Relaxed crystal structures

Nb2Ni7 (C2/m), relaxed in r2SCAN:
{"group": "C2/m", "cell": {"a": 8.206, "b": 3.6, "c": 7.694, "beta": 109.71}, "sites": [["Nb", "4i", 0.6712, 0, 0.2276], ["Ni", "2a", 0, 0, 0], ["Ni", "4i", 0.3347, 0, 0.1094], ["Ni", "4i", 0.0028, 0, 0.3354], ["Ni", "4i", 0.34, 0, 0.4466]]}

Ti2Ni7 (P-31m), relaxed in r2SCAN:
{"group": "P-31m", "cell": {"a": 8.724, "c": 6.17}, "sites": [["Ti", "2c", "1/3", "2/3", 0], ["Ti", "6k", 0.3323, 0, 0.3358], ["Ni", "1a", 0, 0, 0], ["Ni", "3f", 0.5, 0, 0], ["Ni", "6i", 0.1661, 0.8339, 0], ["Ni", "6k", 0.8352, 0, 0.3316], ["Ni", "12l", 0.3335, 0.5, 0.3332]]}

Ti2Ni7 (C2/m), relaxed in r2SCAN:
{"group": "C2/m", "cell": {"a": 8.034, "b": 3.577, "c": 7.525, "beta": 109.02}, "sites": [["Ti", "4i", 0.6698, 0, 0.2233], ["Ni", "2a", 0, 0, 0], ["Ni", "4i", 0.3351, 0, 0.1097], ["Ni", "4i", 0.0014, 0, 0.3382], ["Ni", "4i", 0.3405, 0, 0.4483]]}

Sc2Ni7 (R-3m), relaxed in r2SCAN:
{"group": "R-3m", "cell": {"a": 4.748, "c": 35.275}, "sites": [["Sc", "6c", 0, 0, 0.0504], ["Sc", "6c", 0, 0, 0.1475], ["Ni", "3b", 0, 0, 0.5], ["Ni", "6c", 0, 0, 0.2777], ["Ni", "6c", 0, 0, 0.3891], ["Ni", "9e", 0.5, 0, 0], ["Ni", "18h", 0.5013, 0.4987, 0.1111]]}

V2Ni7 (C2/m), relaxed in r2SCAN:
{"group": "C2/m", "cell": {"a": 7.929, "b": 3.486, "c": 7.459, "beta": 109.28}, "sites": [["V", "4i", 0.67, 0, 0.2269], ["Ni", "2a", 0, 0, 0], ["Ni", "4i", 0.3335, 0, 0.1086], ["Ni", "4i", 0.001, 0, 0.3308], ["Ni", "4i", 0.3337, 0, 0.4439]]}

Ni7Si2 (P-31m), relaxed in r2SCAN:
{"group": "P-31m", "cell": {"a": 8.494, "c": 6.006}, "sites": [["Si", "2c", "1/3", "2/3", 0], ["Si", "6k", 0.3311, 0, 0.3318], ["Ni", "1a", 0, 0, 0], ["Ni", "3f", 0.5, 0, 0], ["Ni", "6i", 0.1681, 0.8319, 0], ["Ni", "6k", 0.8325, 0, 0.3342], ["Ni", "12l", 0.3344, 0.5008, 0.3338]]}

Zr2Ni7 (Fmmm), relaxed in r2SCAN:
{"group": "Fmmm", "cell": {"a": 4.601, "b": 8.265, "c": 11.991}, "sites": [["Zr", "8i", 0, 0, 0.1373], ["Ni", "4b", 0, 0, 0.5], ["Ni", "8e", 0.25, 0.25, 0], ["Ni", "16m", 0, 0.336, 0.1712]]}
